Relaxed structures from a DFT study of these cases:
- a 2-atom W cluster on TiN(111), with a full layer of O in the places of the next N, and H on one O in three
- a single W adatom on TiN(111), with a full layer of O in the places of the next N, and H on one O in three
- a 3-atom W cluster on TiN(111), with a full layer of O in the places of the next N, and H on one O in three
- a 4-atom W cluster on TiN(111), with a full layer of O in the places of the next N, and H on one O in three
- a 5-atom W cluster on TiN(111), with a full layer of O in the places of the next N, and H on one O in three
- a 6-atom W cluster on TiN(111), with a full layer of O in the places of the next N, and H on one O in three

They can include metastable forms and reference structures, such as a clean host or a free molecule. Learned potentials proposed many of the starting structures, and made any amorphous part.

A slab (H4N36O24Ti48W), relaxed in r2SCAN+rVV10 with the first 48 atoms held:
113
Lattice="10.3475 0 0 -5.1737 8.9612 0 0 0 28.8" pbc="T T F"
O 4.307 1.491 2
O 9.481 1.491 2
O 1.72 2.984 2
O 6.894 2.984 2
O -0.866 4.478 2
O 4.307 4.478 2
O 1.72 5.971 2
O 6.894 5.971 2
O -0.866 7.465 2
O 4.307 7.465 2
O -3.454 8.958 2
O 1.72 8.958 2
Ti 0.858 1.491 2.95
Ti 6.032 1.491 2.95
Ti 3.445 2.984 2.95
Ti 8.618 2.984 2.95
Ti 0.858 4.478 2.95
Ti 6.032 4.478 2.95
Ti -1.729 5.971 2.95
Ti 3.445 5.971 2.95
Ti 0.858 7.465 2.95
Ti 6.031 7.465 2.95
Ti -1.729 8.958 2.95
Ti 3.445 8.958 2.95
N 2.583 1.491 4.17
N 7.756 1.491 4.17
N -0.004 2.984 4.17
N 5.17 2.984 4.17
N 2.583 4.478 4.17
N 7.756 4.478 4.17
N -0.004 5.971 4.17
N 5.17 5.971 4.17
N -2.591 7.465 4.17
N 2.583 7.465 4.17
N -0.004 8.958 4.17
N 5.17 8.958 4.17
Ti 4.307 1.491 5.389
Ti 9.481 1.491 5.389
Ti 1.72 2.984 5.389
Ti 6.894 2.984 5.389
Ti -0.866 4.478 5.389
Ti 4.307 4.478 5.389
Ti 1.72 5.971 5.389
Ti 6.894 5.971 5.389
Ti -0.866 7.465 5.389
Ti 4.307 7.465 5.389
Ti -3.454 8.958 5.389
Ti 1.72 8.958 5.389
N 8.621 0 6.612
N 0.854 1.495 6.621
N 6.04 1.48 6.615
N -1.723 2.982 6.62
N 3.456 2.978 6.612
N 0.862 4.484 6.601
N 6.032 4.469 6.613
N -1.74 5.978 6.612
N 3.449 5.976 6.611
N 0.86 7.47 6.611
N 6.018 7.467 6.615
N -1.736 8.954 6.613
Ti 2.577 1.494 7.845
Ti 0.016 3.018 7.829
Ti 5.192 2.951 7.835
Ti 2.589 4.454 7.814
Ti 7.761 4.474 7.845
Ti 5.183 5.95 7.815
Ti -0.028 5.965 7.814
Ti -2.63 7.467 7.835
Ti 2.592 7.481 7.839
Ti -0.03 8.959 7.815
Ti 10.33 0.011 7.864
Ti 7.775 1.486 7.864
N 4.326 4.449 9.048
N 1.715 5.962 8.95
N -0.901 7.466 9.048
N 6.934 0.003 9.083
N 4.302 1.527 9.083
N 9.466 1.464 9.099
N 1.701 2.98 9.06
N 6.879 2.984 9.074
N -0.86 4.459 9.06
N -3.42 5.984 9.083
N 4.293 7.502 9.083
N -3.446 8.945 9.074
Ti 0.887 1.426 10.234
Ti 8.549 2.977 10.234
Ti 0.888 4.53 10.191
Ti 3.453 5.98 10.186
Ti 0.861 7.476 10.186
Ti 3.49 0.083 10.255
Ti 6.064 1.42 10.255
Ti 3.349 3.033 10.267
Ti 6.084 4.56 10.255
Ti -1.639 5.912 10.267
Ti 5.954 7.457 10.255
Ti 3.395 8.873 10.599
O 5.148 0.013 11.25
O 5.194 5.96 11.25
O 2.581 1.509 11.266
O 7.737 1.527 11.297
O -2.574 4.485 11.266
O -5.137 8.96 11.297
O 0 2.991 11.377
O 5.163 3.006 11.383
O 2.513 4.576 11.426
O 0.116 5.96 11.426
O -2.569 7.47 11.383
W 2.052 6.546 12.07
H 0.011 3.011 12.338
H 5.185 2.998 12.345
H -2.587 7.485 12.345
O 2.972 8.139 12.646
H 3.226 8.598 13.451

A slab (H4N36O24Ti48W), relaxed in r2SCAN+rVV10 with the first 48 atoms held:
113
Lattice="10.3475 0 0 -5.1737 8.9612 0 0 0 28.8" pbc="T T F"
O 4.307 1.491 2
O 9.481 1.491 2
O 1.72 2.984 2
O 6.894 2.984 2
O -0.866 4.478 2
O 4.307 4.478 2
O 1.72 5.971 2
O 6.894 5.971 2
O -0.866 7.465 2
O 4.307 7.465 2
O -3.454 8.958 2
O 1.72 8.958 2
Ti 0.858 1.491 2.95
Ti 6.032 1.491 2.95
Ti 3.445 2.984 2.95
Ti 8.618 2.984 2.95
Ti 0.858 4.478 2.95
Ti 6.032 4.478 2.95
Ti -1.729 5.971 2.95
Ti 3.445 5.971 2.95
Ti 0.858 7.465 2.95
Ti 6.031 7.465 2.95
Ti -1.729 8.958 2.95
Ti 3.445 8.958 2.95
N 2.583 1.491 4.17
N 7.756 1.491 4.17
N -0.004 2.984 4.17
N 5.17 2.984 4.17
N 2.583 4.478 4.17
N 7.756 4.478 4.17
N -0.004 5.971 4.17
N 5.17 5.971 4.17
N -2.591 7.465 4.17
N 2.583 7.465 4.17
N -0.004 8.958 4.17
N 5.17 8.958 4.17
Ti 4.307 1.491 5.389
Ti 9.481 1.491 5.389
Ti 1.72 2.984 5.389
Ti 6.894 2.984 5.389
Ti -0.866 4.478 5.389
Ti 4.307 4.478 5.389
Ti 1.72 5.971 5.389
Ti 6.894 5.971 5.389
Ti -0.866 7.465 5.389
Ti 4.307 7.465 5.389
Ti -3.454 8.958 5.389
Ti 1.72 8.958 5.389
N 3.444 0.001 6.612
N 0.855 1.495 6.615
N 6.036 1.494 6.611
N 3.446 2.983 6.613
N 8.622 2.985 6.615
N 0.857 4.473 6.616
N 6.03 4.476 6.613
N -1.734 5.974 6.616
N 3.444 5.967 6.618
N 0.864 7.46 6.612
N 6.033 7.465 6.614
N 3.447 8.954 6.611
Ti 2.569 1.495 7.82
Ti 7.757 1.482 7.841
Ti 5.163 2.981 7.85
Ti 7.756 4.479 7.845
Ti -0.006 5.96 7.827
Ti 5.18 5.983 7.836
Ti -2.588 7.479 7.828
Ti 2.585 7.463 7.846
Ti -5.168 8.954 7.849
Ti 0 8.95 7.816
Ti 0 2.988 7.856
Ti 2.58 4.455 7.853
N 4.306 1.502 9.031
N -0.871 7.438 9.047
N -0.847 1.505 9.064
N 1.706 2.982 9.085
N 6.888 3.002 9.057
N -0.863 4.471 9.076
N 4.32 4.473 9.065
N 1.711 5.999 9.07
N 6.887 5.961 9.08
N 4.294 7.464 9.068
N -3.451 8.949 9.065
N 1.727 8.945 9.06
Ti 3.481 0.021 10.153
Ti 0.838 1.438 10.236
Ti 6.11 1.491 10.216
Ti 3.485 5.913 10.245
Ti 8.671 0.051 10.25
Ti 3.393 3.02 10.283
Ti 8.552 2.985 10.26
Ti 5.99 4.422 10.346
Ti 0.876 4.574 10.258
Ti -1.717 5.907 10.274
Ti 5.961 7.444 10.257
Ti 0.781 7.51 10.256
O 2.552 4.531 11.235
O 7.768 1.479 11.257
O 7.746 4.472 11.259
O -0.02 5.998 11.26
O 5.166 5.959 11.259
O -5.157 8.959 11.268
O 5.174 0.058 11.387
O 5.166 2.853 11.358
O 0.001 2.994 11.403
O -2.602 7.462 11.355
O 2.584 7.468 11.384
H 2.601 7.444 12.348
H -2.636 7.716 12.297
W 3.848 1.34 12.381
H 0.028 2.989 12.367
H 3.307 2.862 12.955
O 2.736 0.415 13.3

A slab (H4N36O24Ti48W, net moment 0.6 μB), relaxed in r2SCAN+rVV10 with the first 48 atoms held:
113
Lattice="10.3475 0 0 -5.1737 8.9612 0 0 0 28.8" pbc="T T F"
O 4.307 1.491 2
O 9.481 1.491 2
O 1.72 2.984 2
O 6.894 2.984 2
O -0.866 4.478 2
O 4.307 4.478 2
O 1.72 5.971 2
O 6.894 5.971 2
O -0.866 7.465 2
O 4.307 7.465 2
O -3.454 8.958 2
O 1.72 8.958 2
Ti 0.858 1.491 2.95
Ti 6.032 1.491 2.95
Ti 3.445 2.984 2.95
Ti 8.618 2.984 2.95
Ti 0.858 4.478 2.95
Ti 6.032 4.478 2.95
Ti -1.729 5.971 2.95
Ti 3.445 5.971 2.95
Ti 0.858 7.465 2.95
Ti 6.031 7.465 2.95
Ti -1.729 8.958 2.95
Ti 3.445 8.958 2.95
N 2.583 1.491 4.17
N 7.756 1.491 4.17
N -0.004 2.984 4.17
N 5.17 2.984 4.17
N 2.583 4.478 4.17
N 7.756 4.478 4.17
N -0.004 5.971 4.17
N 5.17 5.971 4.17
N -2.591 7.465 4.17
N 2.583 7.465 4.17
N -0.004 8.958 4.17
N 5.17 8.958 4.17
Ti 4.307 1.491 5.389
Ti 9.481 1.491 5.389
Ti 1.72 2.984 5.389
Ti 6.894 2.984 5.389
Ti -0.866 4.478 5.389
Ti 4.307 4.478 5.389
Ti 1.72 5.971 5.389
Ti 6.894 5.971 5.389
Ti -0.866 7.465 5.389
Ti 4.307 7.465 5.389
Ti -3.454 8.958 5.389
Ti 1.72 8.958 5.389
N 0.855 1.491 6.613
N 6.027 1.492 6.614
N 3.451 2.991 6.61
N 8.623 2.98 6.616
N 0.854 4.477 6.62
N 6.033 4.481 6.614
N -1.732 5.971 6.618
N 3.444 5.981 6.616
N 0.853 7.463 6.612
N 6.034 7.463 6.614
N -1.731 8.956 6.614
N 3.441 8.952 6.617
Ti 2.578 1.514 7.817
Ti 7.75 1.488 7.837
Ti -0.005 2.979 7.836
Ti 5.176 3.003 7.844
Ti 2.588 4.488 7.833
Ti 7.76 4.468 7.844
Ti 5.162 5.975 7.833
Ti 2.553 7.465 7.841
Ti -0.002 8.959 7.831
Ti 5.163 8.956 7.836
Ti -0.018 5.976 7.859
Ti -2.596 7.463 7.858
N 1.715 0.002 9.001
N -0.862 1.503 9.067
N 4.312 1.515 9.05
N 1.705 2.995 9.061
N 6.878 2.973 9.065
N -0.875 4.482 9.077
N 4.297 4.452 9.073
N 1.728 5.991 9.074
N 6.905 5.961 9.07
N -0.876 7.456 9.066
N 4.321 7.466 9.081
N 1.75 8.94 9.085
Ti 3.495 0.035 10.164
Ti 0.895 1.438 10.21
Ti 6.08 1.419 10.244
Ti 8.529 2.977 10.247
Ti 0.896 4.548 10.234
Ti 6.058 4.521 10.234
Ti 8.677 0.054 10.266
Ti 3.365 2.984 10.262
Ti -1.711 5.911 10.318
Ti 3.483 5.897 10.252
Ti 6.058 7.419 10.295
Ti 0.761 7.471 10.27
O 5.142 0.001 11.273
O 7.755 1.482 11.275
O 7.743 4.432 11.292
O 2.577 4.483 11.274
O 0.003 5.964 11.281
O 5.152 5.959 11.275
O -0.008 2.986 11.378
O 5.171 2.975 11.382
O 2.575 7.458 11.388
O 10.304 0.006 11.486
O 2.614 1.553 11.484
O -2.726 6.942 12
W -3.37 8.864 12.139
H 5.179 2.969 12.344
H -0.039 3.055 12.337
H 2.569 7.445 12.351
H -3.03 6.242 12.606

A slab (H4N36O24Ti48W, net moment 5.1 μB), relaxed in r2SCAN+rVV10 with the first 48 atoms held:
113
Lattice="10.3475 0 0 -5.1737 8.9612 0 0 0 28.8" pbc="T T F"
O 4.307 1.491 2
O 9.481 1.491 2
O 1.72 2.984 2
O 6.894 2.984 2
O -0.866 4.478 2
O 4.307 4.478 2
O 1.72 5.971 2
O 6.894 5.971 2
O -0.866 7.465 2
O 4.307 7.465 2
O -3.454 8.958 2
O 1.72 8.958 2
Ti 0.858 1.491 2.95
Ti 6.032 1.491 2.95
Ti 3.445 2.984 2.95
Ti 8.618 2.984 2.95
Ti 0.858 4.478 2.95
Ti 6.032 4.478 2.95
Ti -1.729 5.971 2.95
Ti 3.445 5.971 2.95
Ti 0.858 7.465 2.95
Ti 6.031 7.465 2.95
Ti -1.729 8.958 2.95
Ti 3.445 8.958 2.95
N 2.583 1.491 4.17
N 7.756 1.491 4.17
N -0.004 2.984 4.17
N 5.17 2.984 4.17
N 2.583 4.478 4.17
N 7.756 4.478 4.17
N -0.004 5.971 4.17
N 5.17 5.971 4.17
N -2.591 7.465 4.17
N 2.583 7.465 4.17
N -0.004 8.958 4.17
N 5.17 8.958 4.17
Ti 4.307 1.491 5.389
Ti 9.481 1.491 5.389
Ti 1.72 2.984 5.389
Ti 6.894 2.984 5.389
Ti -0.866 4.478 5.389
Ti 4.307 4.478 5.389
Ti 1.72 5.971 5.389
Ti 6.894 5.971 5.389
Ti -0.866 7.465 5.389
Ti 4.307 7.465 5.389
Ti -3.454 8.958 5.389
Ti 1.72 8.958 5.389
N 0.856 1.494 6.614
N 6.03 1.492 6.615
N 3.449 2.985 6.614
N 8.621 2.985 6.616
N 0.858 4.475 6.615
N 6.031 4.475 6.616
N -1.73 5.973 6.616
N 3.445 5.976 6.616
N 0.862 7.463 6.616
N 6.034 7.466 6.615
N -1.73 8.954 6.614
N 3.441 8.957 6.616
Ti 2.583 1.491 7.832
Ti 7.754 1.496 7.844
Ti 2.584 4.48 7.839
Ti 7.757 4.479 7.838
Ti -0.006 5.967 7.845
Ti 5.176 5.971 7.844
Ti -0.003 8.957 7.84
Ti 5.168 8.96 7.84
Ti -0.007 2.988 7.859
Ti 5.174 2.985 7.859
Ti -2.592 7.461 7.86
Ti 2.583 7.465 7.858
N -0.857 1.493 9.061
N 4.314 1.501 9.068
N 1.709 2.985 9.068
N 6.883 2.982 9.07
N -0.858 4.471 9.07
N 4.305 4.469 9.062
N -3.451 5.983 9.07
N 1.727 5.983 9.075
N -0.873 7.471 9.063
N 4.294 7.466 9.075
N -3.448 8.947 9.068
N 1.727 8.947 9.075
Ti 3.483 0.072 10.246
Ti 0.903 1.421 10.245
Ti 8.569 2.949 10.206
Ti 3.362 2.98 10.246
Ti 6.028 4.542 10.21
Ti -1.674 5.944 10.212
Ti 8.656 0.072 10.26
Ti 6.074 1.417 10.256
Ti 0.901 4.552 10.256
Ti 3.489 5.902 10.259
Ti 0.775 7.46 10.261
Ti 5.947 7.465 10.256
O 10.345 0.001 11.277
O 2.582 1.491 11.277
O 7.752 1.502 11.294
O 2.585 4.475 11.277
O -0.01 5.963 11.292
O 5.178 5.971 11.291
O -0.008 8.959 11.278
O 0.006 2.981 11.39
O 5.161 2.98 11.389
O 7.756 4.476 11.378
O -2.591 7.473 11.389
O 2.583 7.465 11.39
H -2.578 7.538 12.35
H 0.068 2.926 12.35
H 5.099 2.96 12.35
H 2.587 7.464 12.352
W 7.778 4.374 13.323

A slab (H4N36O24Ti48W, net moment 5.1 μB), relaxed in r2SCAN+rVV10 with the first 48 atoms held:
113
Lattice="10.3475 0 0 -5.1737 8.9612 0 0 0 28.8" pbc="T T F"
O 4.307 1.491 2
O 9.481 1.491 2
O 1.72 2.984 2
O 6.894 2.984 2
O -0.866 4.478 2
O 4.307 4.478 2
O 1.72 5.971 2
O 6.894 5.971 2
O -0.866 7.465 2
O 4.307 7.465 2
O -3.454 8.958 2
O 1.72 8.958 2
Ti 0.858 1.491 2.95
Ti 6.032 1.491 2.95
Ti 3.445 2.984 2.95
Ti 8.618 2.984 2.95
Ti 0.858 4.478 2.95
Ti 6.032 4.478 2.95
Ti -1.729 5.971 2.95
Ti 3.445 5.971 2.95
Ti 0.858 7.465 2.95
Ti 6.031 7.465 2.95
Ti -1.729 8.958 2.95
Ti 3.445 8.958 2.95
N 2.583 1.491 4.17
N 7.756 1.491 4.17
N -0.004 2.984 4.17
N 5.17 2.984 4.17
N 2.583 4.478 4.17
N 7.756 4.478 4.17
N -0.004 5.971 4.17
N 5.17 5.971 4.17
N -2.591 7.465 4.17
N 2.583 7.465 4.17
N -0.004 8.958 4.17
N 5.17 8.958 4.17
Ti 4.307 1.491 5.389
Ti 9.481 1.491 5.389
Ti 1.72 2.984 5.389
Ti 6.894 2.984 5.389
Ti -0.866 4.478 5.389
Ti 4.307 4.478 5.389
Ti 1.72 5.971 5.389
Ti 6.894 5.971 5.389
Ti -0.866 7.465 5.389
Ti 4.307 7.465 5.389
Ti -3.454 8.958 5.389
Ti 1.72 8.958 5.389
N 0.859 1.494 6.616
N 6.03 1.492 6.616
N 3.447 2.985 6.615
N 8.622 2.982 6.616
N 0.854 4.476 6.616
N 6.03 4.474 6.613
N -1.731 5.973 6.615
N 3.442 5.974 6.614
N 0.86 7.465 6.616
N 6.036 7.465 6.613
N -1.729 8.956 6.616
N 3.444 8.956 6.615
Ti 2.588 1.49 7.844
Ti 7.753 1.486 7.844
Ti 2.581 4.477 7.838
Ti 7.757 4.476 7.839
Ti -0.007 5.976 7.844
Ti 5.169 5.971 7.832
Ti -0.004 8.958 7.836
Ti 5.17 8.96 7.839
Ti -0.004 2.985 7.858
Ti 5.17 2.981 7.86
Ti -2.587 7.467 7.86
Ti 2.58 7.467 7.859
N -0.859 1.502 9.075
N 4.31 1.503 9.069
N 1.708 2.985 9.075
N 6.888 2.991 9.062
N -0.86 4.467 9.075
N 4.312 4.467 9.068
N -3.446 5.981 9.068
N 1.729 5.974 9.062
N -0.878 7.461 9.069
N 4.295 7.466 9.068
N -3.456 8.95 9.062
N 1.73 8.951 9.069
Ti 3.442 0.058 10.209
Ti 6.086 1.463 10.209
Ti 6.071 4.553 10.246
Ti 3.491 5.902 10.245
Ti 0.807 7.433 10.209
Ti 5.949 7.462 10.245
Ti 8.663 0.071 10.257
Ti 0.906 1.422 10.26
Ti 3.36 2.986 10.255
Ti 8.535 2.979 10.259
Ti 0.895 4.553 10.26
Ti -1.686 5.897 10.255
O 2.593 1.49 11.292
O 7.751 1.482 11.292
O 2.585 4.482 11.277
O 7.752 4.478 11.277
O -0.008 5.981 11.292
O 5.17 5.972 11.276
O 5.172 8.955 11.277
O -0.004 2.985 11.389
O 5.169 2.992 11.389
O -2.597 7.461 11.389
O 2.59 7.462 11.389
O -0.004 8.959 11.378
H -2.666 7.439 12.35
H 2.641 7.411 12.35
H -0.005 2.984 12.351
H 5.185 3.061 12.35
W -0.002 8.96 13.324

A slab (H4N36O24Ti48W), relaxed in RPBE with the first 48 atoms held:
113
Lattice="10.3475 0 0 -5.1737 8.9612 0 0 0 28.8" pbc="T T F"
O 4.307 1.491 2
O 9.481 1.491 2
O 1.72 2.984 2
O 6.894 2.984 2
O -0.866 4.478 2
O 4.307 4.478 2
O 1.72 5.971 2
O 6.894 5.971 2
O -0.866 7.465 2
O 4.307 7.465 2
O -3.454 8.958 2
O 1.72 8.958 2
Ti 0.858 1.491 2.95
Ti 6.032 1.491 2.95
Ti 3.445 2.984 2.95
Ti 8.619 2.984 2.95
Ti 0.858 4.478 2.95
Ti 6.032 4.478 2.95
Ti -1.729 5.971 2.95
Ti 3.445 5.971 2.95
Ti 0.858 7.465 2.95
Ti 6.031 7.465 2.95
Ti -1.729 8.958 2.95
Ti 3.445 8.958 2.95
N 2.583 1.491 4.17
N 7.756 1.491 4.17
N -0.004 2.984 4.17
N 5.17 2.984 4.17
N 2.583 4.478 4.17
N 7.756 4.478 4.17
N -0.004 5.971 4.17
N 5.17 5.971 4.17
N -2.591 7.465 4.17
N 2.583 7.465 4.17
N -0.004 8.958 4.17
N 5.17 8.958 4.17
Ti 4.307 1.491 5.389
Ti 9.481 1.491 5.389
Ti 1.72 2.984 5.389
Ti 6.894 2.984 5.389
Ti -0.866 4.478 5.389
Ti 4.307 4.478 5.389
Ti 1.72 5.971 5.389
Ti 6.894 5.971 5.389
Ti -0.866 7.465 5.389
Ti 4.307 7.465 5.389
Ti -3.454 8.958 5.389
Ti 1.72 8.958 5.389
N 0.857 1.492 6.649
N 3.454 2.988 6.649
N 8.622 2.983 6.649
N 0.857 4.474 6.649
N 6.032 4.484 6.644
N -1.729 5.973 6.646
N 3.443 5.976 6.65
N 0.852 7.468 6.644
N 6.034 7.464 6.644
N -1.729 8.956 6.644
N 3.437 8.952 6.649
N 6.028 1.495 6.65
Ti 5.169 0.008 7.889
Ti 2.594 1.501 7.881
Ti 7.753 1.493 7.896
Ti -0.002 2.98 7.9
Ti 5.189 3.012 7.895
Ti 2.583 4.482 7.896
Ti 7.752 4.475 7.898
Ti -0.001 5.974 7.898
Ti 5.16 5.978 7.888
Ti -2.591 7.464 7.895
Ti 2.548 7.461 7.896
Ti 5.154 8.954 7.881
N 1.717 0.004 9.071
N -0.87 1.507 9.131
N 4.311 1.498 9.144
N 1.708 2.995 9.131
N -0.869 4.482 9.145
N -3.446 5.972 9.133
N -0.871 7.458 9.133
N 4.299 7.464 9.143
N 6.875 2.981 9.151
N 4.302 4.442 9.165
N 1.732 5.986 9.152
N 1.754 8.945 9.165
Ti 6.066 1.408 10.349
Ti 0.875 1.461 10.273
Ti 8.529 2.985 10.338
Ti 0.902 4.555 10.338
Ti 3.501 5.9 10.348
Ti -4.291 7.462 10.348
Ti -1.734 8.936 10.345
Ti 8.696 0.053 10.364
Ti 3.355 2.94 10.367
Ti 6.077 4.551 10.356
Ti -1.688 5.901 10.356
Ti 0.772 7.461 10.357
O 7.764 1.486 11.393
O -2.591 4.492 11.415
O 2.583 4.468 11.392
O -0.017 5.978 11.414
O 5.174 5.968 11.386
O -0.006 8.952 11.387
O -0.005 2.985 11.508
O 5.17 2.976 11.525
O 2.59 7.46 11.524
O 0.041 -0.001 11.6
O 2.556 1.447 11.594
W -3.319 8.708 12.391
H -0.022 3.015 12.476
H 5.198 2.997 12.493
H 2.566 7.449 12.493
H -2.329 6.818 13.793
O -2.781 7.672 13.895

A slab (H4N36O24Ti48W), relaxed in PBEsol with the first 48 atoms held:
113
Lattice="10.3475 0 0 -5.1737 8.9612 0 0 0 28.8" pbc="T T F"
O 4.307 1.491 2
O 9.481 1.491 2
O 1.72 2.984 2
O 6.894 2.984 2
O -0.866 4.478 2
O 4.307 4.478 2
O 1.72 5.971 2
O 6.894 5.971 2
O -0.866 7.465 2
O 4.307 7.465 2
O -3.454 8.958 2
O 1.72 8.958 2
Ti 0.858 1.491 2.95
Ti 6.032 1.491 2.95
Ti 3.445 2.984 2.95
Ti 8.619 2.984 2.95
Ti 0.858 4.478 2.95
Ti 6.032 4.478 2.95
Ti -1.729 5.971 2.95
Ti 3.445 5.971 2.95
Ti 0.858 7.465 2.95
Ti 6.031 7.465 2.95
Ti -1.729 8.958 2.95
Ti 3.445 8.958 2.95
N 2.583 1.491 4.17
N 7.756 1.491 4.17
N -0.004 2.984 4.17
N 5.17 2.984 4.17
N 2.583 4.478 4.17
N 7.756 4.478 4.17
N -0.004 5.971 4.17
N 5.17 5.971 4.17
N -2.591 7.465 4.17
N 2.583 7.465 4.17
N -0.004 8.958 4.17
N 5.17 8.958 4.17
Ti 4.307 1.491 5.389
Ti 9.481 1.491 5.389
Ti 1.72 2.984 5.389
Ti 6.894 2.984 5.389
Ti -0.866 4.478 5.389
Ti 4.307 4.478 5.389
Ti 1.72 5.971 5.389
Ti 6.894 5.971 5.389
Ti -0.866 7.465 5.389
Ti 4.307 7.465 5.389
Ti -3.454 8.958 5.389
Ti 1.72 8.958 5.389
N 0.853 1.495 6.601
N 6.027 1.492 6.6
N 3.45 2.991 6.598
N 8.622 2.98 6.603
N 0.854 4.477 6.606
N 6.032 4.478 6.601
N -1.732 5.972 6.604
N 3.444 5.98 6.603
N 0.856 7.463 6.6
N 6.033 7.463 6.601
N -1.73 8.956 6.6
N 3.441 8.953 6.605
Ti 2.575 1.51 7.796
Ti 7.75 1.488 7.812
Ti -0.012 2.989 7.819
Ti 5.172 2.998 7.831
Ti 2.587 4.488 7.808
Ti 7.758 4.471 7.819
Ti -0.017 5.979 7.834
Ti 5.163 5.971 7.806
Ti -2.596 7.463 7.838
Ti 2.561 7.465 7.828
Ti 0.002 8.958 7.804
Ti 5.165 8.959 7.812
N -0.86 1.501 9.039
N 4.314 1.516 9.015
N 1.705 2.991 9.032
N 6.879 2.974 9.031
N -0.876 4.481 9.044
N 4.295 4.452 9.039
N 1.725 5.989 9.04
N 6.904 5.963 9.035
N -0.883 7.458 9.037
N 4.316 7.464 9.044
N -3.457 8.96 8.966
N 1.75 8.941 9.052
Ti 3.504 0.051 10.108
Ti 8.674 0.055 10.227
Ti 0.899 1.432 10.176
Ti 6.079 1.416 10.201
Ti 3.365 2.986 10.221
Ti 8.525 2.976 10.204
Ti 0.899 4.549 10.192
Ti 6.058 4.524 10.189
Ti 3.48 5.891 10.208
Ti 6.031 7.419 10.225
Ti 0.757 7.47 10.225
Ti -1.701 5.888 10.261
O 5.142 -0.001 11.231
O 7.752 1.483 11.236
O 2.576 4.483 11.237
O 0 5.964 11.24
O 5.154 5.96 11.234
O -0.01 2.986 11.33
O 5.173 2.976 11.333
O 7.739 4.442 11.256
O 2.572 7.455 11.339
O 2.623 1.553 11.458
O 5.12 8.954 11.453
O -2.756 6.971 11.923
W -3.386 8.886 12.077
H 5.186 2.97 12.304
H -0.039 3.054 12.298
H 2.565 7.439 12.311
H -3.118 6.242 12.483

A slab (H4N36O24Ti48W2, net moment 1.6 μB), relaxed in r2SCAN+rVV10 with the first 48 atoms held:
114
Lattice="10.3475 0 0 -5.1737 8.9612 0 0 0 28.8" pbc="T T F"
O 4.307 1.491 2
O 9.481 1.491 2
O 1.72 2.984 2
O 6.894 2.984 2
O -0.866 4.478 2
O 4.307 4.478 2
O 1.72 5.971 2
O 6.894 5.971 2
O -0.866 7.465 2
O 4.307 7.465 2
O -3.454 8.958 2
O 1.72 8.958 2
Ti 0.858 1.491 2.95
Ti 6.032 1.491 2.95
Ti 3.445 2.984 2.95
Ti 8.618 2.984 2.95
Ti 0.858 4.478 2.95
Ti 6.032 4.478 2.95
Ti -1.729 5.971 2.95
Ti 3.445 5.971 2.95
Ti 0.858 7.465 2.95
Ti 6.031 7.465 2.95
Ti -1.729 8.958 2.95
Ti 3.445 8.958 2.95
N 2.583 1.491 4.17
N 7.756 1.491 4.17
N -0.004 2.984 4.17
N 5.17 2.984 4.17
N 2.583 4.478 4.17
N 7.756 4.478 4.17
N -0.004 5.971 4.17
N 5.17 5.971 4.17
N -2.591 7.465 4.17
N 2.583 7.465 4.17
N -0.004 8.958 4.17
N 5.17 8.958 4.17
Ti 4.307 1.491 5.389
Ti 9.481 1.491 5.389
Ti 1.72 2.984 5.389
Ti 6.894 2.984 5.389
Ti -0.866 4.478 5.389
Ti 4.307 4.478 5.389
Ti 1.72 5.971 5.389
Ti 6.894 5.971 5.389
Ti -0.866 7.465 5.389
Ti 4.307 7.465 5.389
Ti -3.454 8.958 5.389
Ti 1.72 8.958 5.389
N 0.857 1.498 6.615
N 6.03 1.495 6.615
N -1.724 2.986 6.614
N 3.447 2.985 6.62
N 0.858 4.473 6.614
N 6.03 4.475 6.614
N -1.728 5.982 6.618
N 3.443 5.974 6.617
N -4.311 7.467 6.617
N 0.864 7.465 6.616
N -1.731 8.957 6.616
N 3.447 8.951 6.617
Ti 0.008 0.006 7.845
Ti 2.576 1.493 7.839
Ti 7.757 1.485 7.833
Ti 2.578 4.477 7.838
Ti 7.757 4.482 7.833
Ti 0.007 5.965 7.843
Ti 5.174 5.978 7.832
Ti 0 8.951 7.833
Ti 0.006 2.988 7.866
Ti 5.176 2.987 7.857
Ti -2.59 7.476 7.868
Ti 2.586 7.461 7.867
N 4.324 1.488 9.049
N 4.326 4.482 9.049
N -0.864 1.494 9.061
N 1.706 2.986 9.085
N 6.883 2.986 9.063
N -0.863 4.476 9.06
N -3.447 5.983 9.072
N 1.726 5.983 9.075
N -0.88 7.476 9.077
N 4.293 7.457 9.077
N -3.446 8.947 9.075
N 1.728 8.948 9.073
Ti 0.867 1.403 10.229
Ti 3.426 2.987 10.181
Ti 8.541 2.986 10.214
Ti 0.866 4.569 10.232
Ti 3.474 0.08 10.264
Ti 8.66 0.068 10.258
Ti 6.084 1.427 10.26
Ti 6.082 4.546 10.265
Ti -1.686 5.906 10.252
Ti 3.477 5.894 10.26
Ti 0.773 7.482 10.259
Ti 5.946 7.454 10.259
O 5.17 0.008 11.275
O 7.768 1.494 11.268
O 5.203 2.984 11.343
O -2.58 4.474 11.266
O -0.006 5.979 11.283
O 5.171 5.96 11.277
O 5.167 8.95 11.283
O 2.587 1.468 11.426
O -0.029 2.984 11.446
O 2.585 4.503 11.425
O -2.59 7.461 11.384
O 2.584 7.468 11.384
H -0.4 2.981 12.339
H 4.941 2.981 12.3
H -2.583 7.458 12.347
H 2.591 7.46 12.347
W 2.319 2.986 12.733
W 3.639 2.987 14.478
